Relaxed structures: amorphous SiO2/HfO2 with an oxide layer of 50% Ba and 50% Ge

Each slab has the added oxide between SiO2 below and HfO2 above. Learned potentials melted, quenched and relaxed it. DFT then relaxed only its middle, for up to 12 steps.

A slab (Ba4Ge4Hf24O108Si24), relaxed in r2SCAN:
164
Lattice="10.5 0 0 0 10.5 0 0 0 29" pbc="T T F"
O 8.038 7.598 5.179
O 9.515 9.741 5.201
O 1.297 8.131 5.264
O 1.598 0.231 5.428
O 1.614 5.299 5.381
O 8.597 4.931 5.564
O 2.584 2.646 5.678
O 6.602 9.758 5.657
Si 8.099 9.102 5.808
Si 0.568 9.525 5.762
O 4.185 0.449 6.139
Si 8.619 6.443 6.143
Si 1.216 6.733 6.105
O 0.085 3.268 6.176
Si 1.607 3.85 6.186
Si 2.69 1.112 6.261
O 10.165 6.702 6.544
Si 9.147 3.828 6.64
O 7.977 2.748 6.806
Si 5.559 10.349 6.797
O 2.138 6.81 7.44
O 8.351 9.051 7.42
O 0.426 9.484 7.388
O 6.371 1.012 7.544
O 7.773 6.522 7.515
O 2.039 4.202 7.705
O 2.243 1.185 7.83
O 9.152 0.88 8.006
Si 7.746 1.691 8.001
O 5.19 9.317 8.029
O 9.245 4.48 8.148
Si 9.56 9.828 8.176
Si 2.451 5.575 8.453
Si 8.066 5.465 8.696
O 4.051 5.562 8.698
O 6.657 4.666 8.775
Si 2.735 1.097 9.416
O 7.559 2.17 9.528
O 4.163 0.36 9.623
Si 5.367 5.268 9.623
Si 5.01 9.479 9.586
O 9.315 9.379 9.703
O 1.516 5.685 9.777
O 8.587 6.198 9.994
O 3.184 2.496 10.146
O 3.937 8.435 10.177
O 6.5 9.332 10.228
O 1.561 0.475 10.376
O 5.754 6.527 10.588
O 5.035 4.132 10.687
Si 8.061 9.424 10.755
Si 7.348 1.818 11.104
Si 4.44 2.733 11.162
Si 1.306 6.153 11.306
O 5.708 1.734 11.352
O 8.043 0.374 11.455
O 1.756 7.677 11.465
Si 8.685 6.549 11.555
Si 3.216 8.379 11.617
O 8.423 8.154 11.713
O 10.252 6.033 11.874
Si 1.637 0.294 12.044
O 8.018 2.866 12.086
O 2.246 5.15 12.193
O 2.953 9.831 12.267
O 7.525 5.829 12.426
Ge 5.788 6.612 12.393
O 4.108 7.478 12.579
O 0.344 9.975 12.649
O 3.917 3.079 12.673
O 1.753 1.641 12.856
Ba 10.364 3.316 12.937
Si 3.432 4.556 13.184
O 4.917 5.312 13.293
O 6.26 7.871 13.585
Ba 6.521 3.265 14.135
O 8.615 9.655 14.205
Ge 10.309 10.089 14.328
O 5.18 0.843 14.536
Ge 7.629 8.275 14.583
O 2.844 4.513 14.651
O 10.293 1.296 14.846
O 8.712 6.941 14.836
O 9.123 3.938 15.174
Ba 3.529 7.118 15.284
O 0.78 9.106 15.426
Ba 2.831 1.84 15.453
Si 6.098 0.269 15.684
O 6.6 9.143 15.819
O 7.312 1.364 15.947
Ge 8.584 5.49 15.885
O 6.853 5.226 16.069
Hf 9.368 2.064 16.533
O 5.233 0.229 17.096
O 9.684 6.029 17.154
O 10.035 0.262 17.412
O 2.399 10.416 17.449
O 4.797 7.146 17.534
Hf 0.921 9.134 17.494
O 10.452 3.337 17.615
O 2.515 3.931 17.579
O 1.901 7.115 17.558
O 7.954 3.105 17.654
O 5.251 3.609 17.72
O 7.36 7.197 17.779
Hf 0.941 5.133 18.02
Hf 6.048 5.488 18.009
Hf 6.33 1.871 18.098
Hf 6.218 8.874 18.102
O 7.435 0.054 18.173
O 9.954 8.587 18.878
O 4.651 1.697 19.231
Hf 3.583 3.548 19.194
Hf 8.757 6.922 19.228
Hf 3.361 7.174 19.167
Hf 3.272 0.196 19.269
O 4.615 8.985 19.283
Hf 9.016 10.421 19.317
Hf 9.009 3.399 19.379
O 4.561 5.444 19.407
O 10.001 5.258 19.52
O 9.851 1.676 19.646
O 7.376 5.292 19.57
O 2.062 8.886 19.616
O 2.226 1.883 19.732
O 2.091 5.417 19.684
O 7.285 2.067 19.812
O 7.464 8.691 19.768
O 3.263 0.088 21.363
O 8.513 0.087 21.367
O 3.261 3.588 21.365
O 8.513 3.587 21.369
O 3.263 7.088 21.362
O 8.515 7.086 21.367
O 0.734 0.087 21.555
O 5.985 0.088 21.559
O 0.733 3.588 21.56
O 5.983 3.586 21.559
O 0.734 7.088 21.559
O 5.987 7.086 21.558
Hf 1.849 1.839 21.846
Hf 1.848 5.339 21.846
Hf 7.1 5.336 21.85
Hf 1.85 8.838 21.844
Hf 7.101 8.837 21.849
Hf 7.101 1.838 21.852
Hf 4.513 0.086 22.949
Hf 4.512 3.585 22.95
Hf 4.513 7.086 22.946
Hf 9.766 0.086 22.95
Hf 9.763 3.587 22.953
Hf 9.764 7.087 22.952
O 3.218 1.839 23.321
O 8.47 1.839 23.326
O 3.217 5.342 23.32
O 8.468 5.339 23.325
O 3.219 8.84 23.319
O 8.469 8.84 23.324
O 0.411 1.836 23.373
O 5.66 1.836 23.376
O 0.41 5.338 23.374
O 5.658 5.335 23.372
O 0.412 8.838 23.372
O 5.66 8.836 23.372

A slab (Ba4Ge4Hf24O108Si24), relaxed in r2SCAN:
164
Lattice="10.5 0 0 0 10.5 0 0 0 30" pbc="T T F"
O 3.55 8.438 5.492
O 6.117 7.909 5.554
O 8.722 7.001 5.725
O 0.806 8.001 5.686
O 2.307 5.9 5.933
Si 2.321 7.546 6.114
O 5.354 0.035 6.151
O 6.654 5.325 6.194
Si 4.986 8.916 6.179
Si 7.18 6.887 6.284
O 6.625 2.439 6.556
Si 10.06 7.42 6.591
O 7.717 10.283 7.02
Si 6.469 0.862 7.076
O 0.992 3.598 7.127
Si 6.401 3.985 7.137
Si 1.484 5.181 7.182
O 0.138 6.085 7.351
O 9.618 8.591 7.642
O 4.889 4.062 7.706
O 2.421 7.739 7.729
O 7.299 7.582 7.77
O 4.834 8.659 7.785
Si 8.091 9.01 8.007
O 7.447 4.266 8.336
O 2.571 5.163 8.408
Si 1.266 2.675 8.462
O 0.709 1.144 8.574
Si 3.432 8.661 8.579
O 2.777 10.134 8.572
O 6.251 1.048 8.701
O 2.889 2.609 8.653
Si 3.678 4.028 8.773
Si 1.567 0.147 9.543
O 7.757 9.475 9.508
O 0.583 3.486 9.719
Si 7.945 5.063 9.671
O 9.179 6.179 9.754
Si 6.913 0.288 9.984
O 3.614 8.146 10.103
O 4.291 4.183 10.22
O 0.433 9.63 10.155
O 6.592 5.712 10.287
O 1.413 6.669 10.321
O 7.998 1.346 10.543
O 8.562 3.875 10.576
Si 10.403 6.475 10.838
O 2.224 0.813 10.885
Si 10.112 3.69 10.988
Si 5.351 5.026 11.092
O 5.907 10.363 11.158
Ge 2.916 7.061 11.329
O 9.951 7.79 11.748
Si 10.418 9.353 11.679
O 10.462 5.091 11.772
O 4.458 6.172 11.776
Si 8.768 1.402 11.943
O 10.099 2.339 11.897
O 6.085 3.912 12.001
O 9.216 10.348 12.253
Si 2.363 0.262 12.418
O 3.768 10.008 12.647
O 1.124 9.742 12.682
Si 5.337 10.472 12.699
O 2.289 7.317 12.855
O 5.226 1.593 13.021
O 7.767 2.005 13.085
Si 6.289 2.793 13.134
O 2.259 1.441 13.499
O 6.13 9.712 13.847
O 1.976 3.979 14.439
O 6.106 3.672 14.461
Ba 0.641 6.276 14.475
Si 1.799 2.404 14.699
Ba 6.085 6.891 14.902
Ba 8.499 10.472 15.245
O 0.378 1.952 15.334
O 8.779 7.08 15.368
O 8.569 3.745 15.685
O 2.924 2.349 15.959
Ge 6.879 3.499 16.038
O 3.535 5.615 16.002
Ba 4.322 0.054 16.221
Ge 2.682 4.102 16.38
O 1.826 7.734 16.39
O 4.463 8.012 16.45
O 6.429 1.864 16.537
O 1.011 4.621 16.762
Si 3.247 7.054 16.771
O 7.133 8.683 16.831
Hf 9.921 2.922 16.875
O 6.277 4.846 16.926
Ge 8.685 7.779 16.937
O 10.022 8.91 17.195
O 8.918 1.345 17.326
O 3.075 3.912 18.193
Hf 1.192 8.432 18.312
O 2.579 9.909 18.295
O 2.895 6.776 18.389
O 8.184 6.896 18.42
Hf 7.072 1.486 18.515
O 8.149 3.448 18.522
O 0.26 6.611 18.596
O 5.398 0.045 18.702
O 0.305 3.216 18.682
O 5.651 6.753 18.793
O 7.923 10.158 18.826
Hf 1.284 4.954 18.919
Hf 6.553 4.893 18.995
Hf 6.568 8.616 18.951
O 5.642 2.936 19.121
Hf 3.901 3.354 20.029
O 10.388 8.668 19.964
Hf 3.687 10.135 19.954
Hf 4.078 6.812 20.14
Hf 9.335 6.767 20.141
Hf 9.393 3.15 20.181
Hf 9.302 10.321 20.237
O 5.054 8.611 20.323
O 10.393 1.401 20.373
O 5.075 5.005 20.418
O 10.381 4.977 20.446
O 3.1 1.531 20.456
O 7.818 1.609 20.516
O 2.578 5.015 20.522
O 7.855 5.162 20.536
O 2.552 8.426 20.502
O 7.827 8.358 20.595
O 3.743 3.27 22.225
O 8.992 3.267 22.223
O 3.744 6.759 22.224
O 8.992 6.764 22.223
O 3.746 10.259 22.219
O 8.998 10.261 22.223
O 1.213 3.262 22.414
O 6.463 3.264 22.417
O 1.214 6.761 22.414
O 6.465 6.762 22.42
O 1.218 10.262 22.422
O 6.469 10.261 22.412
Hf 2.33 1.514 22.704
Hf 7.581 1.514 22.7
Hf 2.333 5.013 22.706
Hf 7.582 5.013 22.706
Hf 2.333 8.511 22.701
Hf 7.585 8.511 22.705
Hf 4.995 3.262 23.81
Hf 10.244 3.263 23.808
Hf 4.995 6.76 23.811
Hf 10.246 6.761 23.809
Hf 4.998 10.26 23.803
Hf 10.245 10.261 23.811
O 0.889 1.514 24.233
O 3.698 1.515 24.175
O 6.14 1.509 24.225
O 8.946 1.516 24.176
O 0.893 5.01 24.232
O 3.7 5.019 24.184
O 6.144 5.009 24.235
O 8.95 5.019 24.181
O 0.895 8.51 24.231
O 3.702 8.513 24.174
O 6.145 8.514 24.232
O 8.952 8.514 24.18

A slab (Ba4Ge4Hf24O108Si24), relaxed in r2SCAN:
164
Lattice="10.5 0 0 0 10.5 0 0 0 30" pbc="T T F"
O 10.174 3.996 5.484
O 0.719 6.55 5.552
O 10.313 9.225 5.645
O 7.575 3.194 5.786
O 9.475 1.37 5.875
O 2.319 4.42 5.863
O 6.128 1.006 5.962
O 4.923 3.544 6.137
Si 0.816 5 6.116
Si 9.132 2.937 6.193
Si 0.765 8.012 6.256
O 2.261 8.677 6.316
O 4.152 6.164 6.405
Si 10.264 0.127 6.529
Si 6.217 2.586 6.463
O 5.412 8.695 6.539
Si 3.755 4.588 6.635
O 3.888 0.28 6.715
O 1.303 0.606 6.745
Si 5.433 10.312 6.856
Si 2.505 10.096 7.118
Si 4.936 7.294 7.281
O 0.504 5.069 7.714
O 6.242 6.45 7.728
O 9.269 3.171 7.797
O 0.287 7.834 7.8
O 9.679 10.195 7.992
O 6.409 2.52 8.088
O 8.171 8.088 8.15
O 3.454 4.271 8.199
O 6.099 10.469 8.339
Si 9.619 8.668 8.55
Si 9.75 4.507 8.582
O 4.032 7.667 8.585
O 8.523 5.543 8.708
Si 7.463 6.754 8.721
O 2.544 9.824 8.71
Si 6.594 1.3 9.15
Si 3.277 8.683 9.587
O 8.091 1.197 9.793
Si 3.298 4.125 9.756
O 2.194 2.92 9.915
O 10.261 4.125 10.059
O 9.776 8.453 10.134
O 6.845 7.018 10.189
O 5.56 1.469 10.384
O 4.769 4.145 10.465
O 2.55 5.352 10.531
O 2.136 8.001 10.527
O 4.381 9.285 10.586
Si 0.817 3.108 10.751
O 0.076 1.67 10.955
Si 8.926 1.287 11.207
Si 9.435 8.726 11.686
Si 6.815 7.024 11.797
O 8.976 10.253 11.839
Si 4.945 1.54 11.905
Si 5.201 4.343 12.043
O 3.378 1.66 12.077
Si 2.348 5.106 12.127
Si 1.871 7.993 12.118
O 1.248 3.855 12.2
O 8.318 7.621 12.226
Si 4.638 9.21 12.189
O 8.429 2.302 12.271
O 6.41 5.479 12.259
O 5.659 7.962 12.43
O 0.401 8.644 12.469
O 5.341 0.09 12.627
O 5.662 2.896 12.567
O 1.768 6.49 12.736
O 3.808 4.832 12.783
O 3.099 8.862 12.796
Ba 1.462 0.971 13.408
Ba 8.849 3.698 14.19
O 0.244 2.441 15.252
O 4.317 9.777 15.405
O 5.008 2.33 15.655
Ge 4.052 0.95 15.944
O 2.268 0.894 16.086
O 7.454 3.687 16.175
O 7.709 0.575 16.298
O 6.838 8.69 16.383
Ge 0.627 1.552 16.683
O 10.178 0.062 16.863
Ba 7.057 6.131 16.86
O 9.338 8.049 16.924
Ge 5.252 9.172 16.95
Ge 8.4 9.558 16.913
Ba 1.611 8.392 16.951
Hf 6.783 2.141 17.084
O 4.326 7.707 17.228
O 4.958 0.484 17.433
O 0.591 2.029 18.357
O 0.716 6.563 18.613
O 8.171 1.986 18.701
O 5.747 2.688 18.77
O 8.276 9.57 18.777
O 5.633 9.199 18.88
O 5.662 5.797 18.968
O 8.302 6.154 18.963
O 3.059 9.439 19.035
O 3.243 2.38 19.116
O 3.188 5.797 19.084
O 0.307 9.4 19.076
Hf 9.672 7.622 19.242
Hf 9.697 0.661 19.256
Hf 4.389 7.501 19.38
Hf 4.293 0.621 19.454
Hf 4.402 4.155 19.495
O 0.646 4.156 20.37
Hf 1.603 5.9 20.407
Hf 1.693 2.535 20.506
Hf 7.147 2.491 20.482
Hf 7.097 5.832 20.532
Hf 6.99 9.36 20.514
O 5.88 0.674 20.624
Hf 1.678 9.373 20.595
O 0.585 0.809 20.701
O 5.856 7.615 20.785
O 8.407 0.636 20.932
O 5.808 4.111 20.872
O 0.506 7.612 20.875
O 3.068 7.682 20.943
O 8.368 7.789 20.941
O 3.083 0.58 21.035
O 3.107 4.121 21.035
O 8.287 4.111 20.966
O 1.948 2.414 22.641
O 7.199 2.416 22.645
O 1.94 5.9 22.644
O 7.19 5.9 22.645
O 1.947 9.404 22.642
O 7.199 9.404 22.643
O 4.473 2.409 22.838
O 9.722 2.406 22.835
O 4.466 5.908 22.845
O 9.716 5.902 22.84
O 4.469 9.405 22.839
O 9.723 9.401 22.832
Hf 3.358 0.659 23.127
Hf 8.609 0.653 23.125
Hf 3.352 4.157 23.13
Hf 8.599 4.153 23.131
Hf 3.352 7.655 23.131
Hf 8.604 7.652 23.128
Hf 0.69 2.405 24.223
Hf 5.941 2.408 24.228
Hf 0.685 5.901 24.227
Hf 5.936 5.906 24.231
Hf 0.689 9.401 24.223
Hf 5.939 9.405 24.225
O 1.98 0.657 24.592
O 7.232 0.658 24.592
O 1.976 4.154 24.601
O 7.226 4.157 24.606
O 1.977 7.653 24.598
O 7.229 7.653 24.596
O 4.792 0.657 24.653
O 10.042 0.651 24.65
O 4.785 4.157 24.66
O 10.035 4.152 24.657
O 4.788 7.66 24.661
O 10.038 7.654 24.656

A slab (Ba4Ge4Hf24O108Si24), relaxed in r2SCAN:
164
Lattice="10.5 0 0 0 10.5 0 0 0 30" pbc="T T F"
O 3.506 0.895 5.427
O 6.03 0.002 5.554
O 0.724 1.404 5.577
O 8.492 1.073 5.655
O 3.828 8.836 5.866
Si 4.524 10.298 6.09
Si 2.151 1.126 6.31
Si 9.848 1.529 6.434
O 1.508 7.546 6.427
Si 7.138 0.727 6.5
O 4.62 3.964 6.539
O 7.426 4.479 6.483
O 1.972 4.996 6.636
O 9.909 5.659 6.717
O 9.697 3.078 6.841
Si 2.565 8.672 6.91
O 1.912 10.171 7.032
O 6.497 2.115 7.07
Si 6.124 3.7 7.142
Si 0.924 6.165 7.101
O 2.488 2.455 7.206
Si 3.104 3.962 7.206
Si 8.919 4.444 7.189
O 4.598 0.019 7.728
O 9.974 0.565 7.747
O 7.571 10.186 7.683
O 3.237 8.404 8.385
Si 8.942 10.105 8.566
O 6.092 4.233 8.685
O 3.309 4.565 8.671
O 0.801 6.593 8.671
O 8.658 4.427 8.808
O 9.435 8.549 8.8
Si 4.135 9.627 9.013
Si 4.713 4.532 9.545
Si 10.485 7.642 9.618
O 5.492 9.17 9.758
O 8.89 0.133 10.073
O 3.289 10.437 10.141
O 7.657 2.377 10.204
Si 8.796 3.566 10.176
O 4.822 6.022 10.182
O 10.282 2.885 10.421
O 0.934 8.7 10.406
O 4.685 3.295 10.607
O 9.653 6.839 10.76
Si 8.013 1.038 11.072
Si 5.886 9.309 11.324
O 6.905 0.018 11.588
O 8.669 4.351 11.594
O 0.572 0.538 11.729
Si 5.346 6.454 11.65
O 6.26 7.802 11.746
Si 3.339 10.47 11.787
O 2.646 4.048 11.851
Si 0.793 9.436 11.855
Ge 10.417 2.113 12.02
Si 3.906 3.026 11.997
O 6.38 5.31 12.043
O 3.297 1.534 12.195
O 4.687 9.764 12.266
O 8.786 1.565 12.406
Si 9.909 6.935 12.365
O 2.267 9.49 12.5
O 4.084 6.425 12.64
O 0.698 6.022 12.684
O 10.244 8.507 12.708
Si 7.773 5.014 12.751
Ge 1.569 4.602 13.091
O 8.605 6.367 13.178
O 0.569 3.134 13.308
O 4.852 3.284 13.274
O 7.342 4.138 14.05
Si 3.863 6.179 14.251
O 2.605 5.073 14.428
Si 5.751 3.858 14.534
O 5.198 5.396 14.807
O 3.691 7.577 14.92
O 4.264 0.086 15.415
O 5.641 2.932 15.79
Ba 2.864 1.931 15.95
O 1.602 10.145 16.14
O 9.967 5.889 16.178
Ba 7.479 6.779 16.203
Ba 6.851 0.509 16.272
O 9.564 1.12 16.282
Hf 3.623 9.035 16.311
Ge 10.459 10.226 16.75
O 5.536 8.618 16.902
O 9.243 8.91 16.858
O 1.984 7.614 17.021
Ge 0.687 6.463 17.212
Ba 9.182 3.341 17.711
O 6.972 2.071 18.371
O 0.869 2.198 18.417
O 7.016 4.849 18.439
O 0.953 5.056 18.356
O 3.6 9.968 18.399
O 3.836 2.219 18.505
O 7.404 7.463 18.613
O 0.319 10.023 18.592
O 3.873 4.733 18.7
O 0.15 7.423 18.671
O 3.847 7.564 18.812
O 7.318 9.979 18.751
Hf 5.58 3.438 18.957
Hf 5.641 8.594 18.974
Hf 8.989 8.725 19.044
Hf 2.248 3.438 19.128
Hf 2.068 8.58 19.061
O 9.132 1.942 20.038
Hf 3.843 0.789 20.118
Hf 0.364 0.979 20.131
Hf 7.37 0.976 20.119
Hf 7.385 5.962 20.13
Hf 3.877 6.094 20.205
Hf 0.233 6.001 20.261
O 5.544 1.986 20.444
O 5.671 7.136 20.412
O 2.019 7.171 20.448
O 9.145 4.73 20.53
O 9.056 7.25 20.488
O 5.427 9.919 20.549
O 2.183 1.996 20.566
O 5.628 4.64 20.641
O 2.095 9.943 20.583
O 9.153 9.988 20.628
O 2.033 4.686 20.688
O 0.343 0.593 22.292
O 3.838 0.591 22.296
O 7.341 0.592 22.298
O 0.344 5.842 22.288
O 3.829 5.843 22.288
O 7.334 5.842 22.284
O 0.343 3.316 22.491
O 3.841 3.315 22.489
O 7.345 3.317 22.486
O 0.337 8.567 22.483
O 3.837 8.567 22.489
O 7.338 8.566 22.48
Hf 2.091 4.433 22.776
Hf 5.591 4.432 22.77
Hf 9.095 4.431 22.773
Hf 2.087 9.684 22.777
Hf 5.588 9.684 22.78
Hf 9.089 9.684 22.776
Hf 0.343 1.845 23.88
Hf 3.842 1.846 23.88
Hf 7.344 1.849 23.88
Hf 0.337 7.098 23.873
Hf 3.834 7.094 23.874
Hf 7.336 7.096 23.869
O 9.096 0.553 24.25
O 5.584 5.803 24.239
O 9.088 5.806 24.24
O 2.09 0.553 24.252
O 5.591 0.554 24.253
O 2.094 2.995 24.307
O 5.595 2.996 24.299
O 9.092 2.996 24.306
O 2.088 5.804 24.25
O 2.083 8.246 24.303
O 5.589 8.243 24.302
O 9.085 8.246 24.3

A slab (Ba4Ge4Hf24O108Si24), relaxed in r2SCAN:
164
Lattice="10.5 0 0 0 10.5 0 0 0 29" pbc="T T F"
O 4.682 3.587 5.066
O 5.248 6.187 5.144
O 3.889 1.062 5.15
O 7.399 4.626 5.178
O 4.439 8.883 5.24
O 2.062 2.992 5.503
O 0.279 1.008 5.583
Si 5.783 4.693 5.561
Si 3.622 2.554 5.789
O 9.86 3.636 5.754
O 8.658 9.953 5.839
O 9.553 6.292 5.912
Si 5.192 7.603 5.938
Si 4.602 10.347 5.947
O 6.201 0.14 6.115
Si 0.587 2.57 6.075
Si 8.778 4.847 6.078
O 6.732 8.081 6.215
O 0.325 8.695 6.35
Si 10.162 10.208 6.38
Si 7.301 9.563 6.618
Si 10.303 7.266 7.004
O 5.727 4.439 7.154
O 4.367 7.405 7.309
O 3.867 2.398 7.409
O 4.069 10.345 7.493
O 8.222 4.952 7.625
O 1.017 6.368 7.62
O 0.714 2.523 7.69
O 10.142 0.188 7.934
O 9.318 7.638 8.248
O 7.586 9.566 8.22
Si 6.739 4.906 8.312
Si 4.22 1.172 8.435
Si 10.347 1.604 8.702
Si 4.479 6.776 8.782
O 8.904 2.32 8.921
O 5.975 6.184 8.919
Si 1.581 5.735 9.012
O 3.2 5.794 8.97
O 5.675 1.457 9.103
Si 8.503 8.627 9.197
O 3.18 0.97 9.649
O 6.917 3.95 9.569
O 1.202 4.216 9.557
O 4.335 7.877 9.964
Si 8.228 3.184 10.112
O 0.448 1.414 10.183
O 0.657 6.376 10.23
O 9.562 9.326 10.22
O 7.502 7.907 10.269
Si 6.16 1.275 10.655
O 9.27 4.255 10.726
Si 0.305 4.852 10.816
O 6.483 10.225 10.821
O 7.469 2.121 11.106
Si 3.453 0.759 11.234
Si 6.955 8.843 11.48
O 4.832 1.597 11.575
Si 4.174 8.207 11.55
O 3.591 9.72 11.622
Si 0.628 1.312 11.788
Si 9.736 9.089 11.826
O 2.241 1.426 12.069
O 5.688 8.206 12.232
O 0.874 4.603 12.285
O 3.266 7.172 12.338
O 0.104 10.363 12.32
O 10.376 7.747 12.356
O 8.201 9.2 12.477
O 10.29 2.323 12.677
Ge 10.432 3.895 13.718
Ba 3.903 3.318 13.796
O 9.47 5.55 13.848
Si 3.129 6.964 13.998
Ge 10.41 7.061 14.001
O 1.54 6.652 14.321
O 3.919 5.663 14.473
Ba 9.126 0.662 14.686
O 5.287 1.33 14.747
O 9.142 3.274 14.744
O 1.385 3.506 14.721
O 3.584 8.268 14.794
O 9.829 8.293 15.104
O 6.479 3.845 15.373
Ba 5.702 9.086 15.561
Hf 8.287 4.833 15.81
Ge 6.06 2.263 15.966
O 7.607 6.691 16.337
Ge 1.405 2.815 16.375
O 10.096 5.666 16.357
O 7.38 1.158 16.489
O 0.123 1.608 16.519
O 2.869 1.87 16.481
Hf 9.728 7.412 17.044
Ba 3.086 6.318 17.143
O 5.354 2.321 17.635
O 1.605 4.062 17.58
O 8.041 4.382 17.737
O 5.417 7.75 17.694
O 8.875 9.561 17.825
O 5.188 5.056 18.026
O 1.766 10.118 17.979
O 0.86 7.649 18.146
O 5.072 10.343 18.09
Hf 3.341 0.958 18.242
Hf 10.386 0.587 18.276
Hf 6.746 6.291 18.264
Hf 6.875 1.048 18.494
O 8.766 6.968 18.769
O 8.843 1.774 18.859
O 1.124 1.829 19.155
O 3.354 7.654 19.44
O 3.51 2.454 19.495
Hf 5.056 3.764 19.498
Hf 5.011 8.748 19.461
Hf 1.757 8.792 19.545
Hf 1.681 3.679 19.597
Hf 8.476 3.667 19.573
Hf 8.431 8.705 19.669
O 6.667 2.478 19.82
O 6.663 7.633 19.872
O 10.315 4.492 20.013
O 6.892 4.968 20.045
O 10.322 9.808 20.021
O 6.928 10.135 19.975
O 3.344 10.155 20.037
O 3.296 4.859 20.068
O 1.58 3.659 21.713
O 5.079 3.658 21.713
O 8.574 3.66 21.716
O 1.59 8.909 21.709
O 5.091 8.908 21.714
O 8.585 8.911 21.71
O 1.582 0.938 21.903
O 5.084 0.937 21.91
O 8.582 0.941 21.907
O 1.584 6.187 21.907
O 5.086 6.188 21.909
O 8.585 6.188 21.908
Hf 3.333 5.074 22.194
Hf 6.833 5.073 22.197
Hf 10.332 5.074 22.196
Hf 3.333 10.324 22.193
Hf 6.834 10.324 22.196
Hf 10.332 10.325 22.189
Hf 1.58 2.41 23.296
Hf 5.08 2.412 23.299
Hf 8.58 2.41 23.3
Hf 1.587 7.662 23.295
Hf 5.088 7.661 23.3
Hf 8.587 7.661 23.297
O 3.328 1.266 23.719
O 6.831 1.264 23.724
O 10.332 1.263 23.72
O 3.329 3.709 23.671
O 6.823 3.706 23.674
O 10.325 3.706 23.67
O 3.335 6.518 23.719
O 6.837 6.514 23.724
O 10.337 6.515 23.723
O 3.338 8.96 23.671
O 6.839 8.957 23.672
O 10.336 8.957 23.662

A slab (Ba4Ge4Hf24O108Si24), relaxed in r2SCAN:
164
Lattice="10.5 0 0 0 10.5 0 0 0 30" pbc="T T F"
O 6.951 3.549 5.49
O 6.337 0.711 5.56
O 8.089 6.135 5.816
O 4.456 2.57 5.861
O 9.718 8.455 5.872
Si 6.037 2.273 6.001
O 7.079 8.586 6.042
O 1.895 8.942 6.024
O 0.237 0.528 6.167
Si 8.378 7.651 6.407
O 2.039 2.406 6.497
Si 7.242 4.876 6.462
Si 0.393 9.435 6.466
O 4.548 9.423 6.531
Si 6.135 9.835 6.481
O 3.613 6.975 6.551
O 5.799 5.492 6.856
Si 3.227 8.515 6.879
O 9.952 2.892 6.988
Si 0.662 1.818 7.073
Si 3.451 2.865 7.116
O 3.433 4.455 7.398
Si 4.321 5.8 7.422
O 6.229 2.314 7.599
O 8.01 4.345 7.807
O 8.595 7.397 7.995
O 6.647 10.227 7.979
O 0.296 9.447 8.079
Si 8.977 3.139 8.271
O 3.767 2.085 8.533
O 2.76 8.645 8.453
Si 6.831 1.205 8.6
O 0.946 1.65 8.684
O 8.358 1.677 8.702
O 4.397 6.359 8.918
Si 1.286 8.733 9.14
O 0.512 7.299 9.317
Si 9.354 7.569 9.395
O 9.919 3.477 9.585
Si 0.664 2.496 10.01
Si 3.589 2.795 10.024
O 8.997 9.044 10.044
O 6.164 1.151 10.065
O 2.056 3.319 10.219
O 4.582 4.094 10.26
O 8.559 6.501 10.337
Si 4.548 5.721 10.406
O 1.452 9.528 10.516
O 4.483 9.482 10.565
Si 4.992 0.401 10.958
O 3.894 1.635 11.084
O 0.44 1.42 11.238
O 5.937 6.255 11.219
O 3.233 6.136 11.307
Si 7.514 6.72 11.553
Si 8.681 9.484 11.585
O 0.587 5.124 11.659
O 8.21 0.532 11.843
Si 0.898 10.403 11.773
O 7.626 8.293 12.064
O 8.879 3.259 12.163
Si 2.117 5.34 12.324
O 10.117 9.514 12.334
O 5.437 0.179 12.543
Ge 9.665 4.78 12.661
O 8.147 5.767 12.729
Si 8.382 1.847 12.805
Ba 3.636 8.587 12.785
O 2.866 4.059 12.874
O 1.969 10.487 12.924
O 6.909 2.057 13.485
O 1.898 6.463 13.511
Si 5.732 0.952 13.93
O 9.383 1.628 14.08
Ba 5.206 4.192 14.065
O 10.389 4.811 14.245
Ba 1.924 2.098 14.377
O 4.547 1.86 14.463
O 6.278 10.301 14.957
Ge 1.149 5.949 15.143
O 2.68 4.996 15.605
Ge 8.944 2.212 15.7
O 1.223 7.651 15.738
O 4.027 9.178 15.668
O 7.691 3.433 15.882
O 1.452 0.315 16.319
Si 5.48 9.688 16.286
O 10.497 2.722 16.372
O 0.087 5.549 16.584
O 8.801 0.77 16.673
Hf 2.278 9.083 16.672
O 5.12 4.384 16.901
Ba 9.002 7.785 16.975
Ge 3.608 5.288 17.09
O 6.318 8.495 17.05
O 5.197 0.405 17.284
O 4.138 6.899 17.343
Hf 0.041 0.869 17.681
Hf 6.996 3.975 17.682
Hf 0.262 4.177 17.994
O 0.159 9.366 18.099
O 2.346 4.984 18.303
O 7.313 5.899 18.367
O 8.915 3.483 18.507
O 2.706 9.305 18.534
O 1.091 2.343 18.653
O 6.681 2.341 18.699
Hf 5.518 7.482 18.829
O 3.953 2.479 19.017
Hf 5.234 0.915 19.192
O 10.462 5.58 19.443
O 5.143 9.261 19.46
O 9.393 0.694 19.565
O 9.03 7.874 19.783
O 3.748 7.035 19.963
Hf 1.982 5.927 20.08
Hf 10.253 9.367 20.091
Hf 2.454 2.115 20.151
Hf 8.089 2.19 20.178
Hf 8.28 6.017 20.235
Hf 3.255 9.133 20.387
O 6.634 7.141 20.546
O 1.337 0.275 20.617
O 3.785 0.565 20.613
O 6.746 0.783 20.631
O 1.339 7.843 20.613
O 1.843 4.019 20.718
O 7.493 4.109 20.655
O 5.075 2.299 22.263
O 10.327 2.298 22.256
O 5.076 5.798 22.264
O 10.327 5.799 22.258
O 5.077 9.298 22.263
O 10.327 9.298 22.259
O 2.354 2.293 22.458
O 7.602 2.294 22.459
O 2.354 5.794 22.457
O 7.603 5.795 22.458
O 2.355 9.294 22.455
O 7.604 9.293 22.459
Hf 1.242 0.543 22.742
Hf 6.491 0.543 22.748
Hf 1.242 4.044 22.741
Hf 6.49 4.044 22.747
Hf 1.241 7.544 22.741
Hf 6.49 7.544 22.747
Hf 3.827 2.292 23.848
Hf 9.079 2.293 23.842
Hf 3.826 5.793 23.847
Hf 9.078 5.793 23.843
Hf 3.826 9.292 23.846
Hf 9.079 9.292 23.845
O 5.122 0.545 24.22
O 10.374 0.547 24.215
O 5.122 4.045 24.221
O 10.374 4.045 24.213
O 5.122 7.546 24.221
O 10.374 7.546 24.215
O 2.682 0.543 24.27
O 7.934 0.543 24.27
O 2.681 4.044 24.269
O 7.934 4.044 24.269
O 2.681 7.543 24.268
O 7.933 7.543 24.272
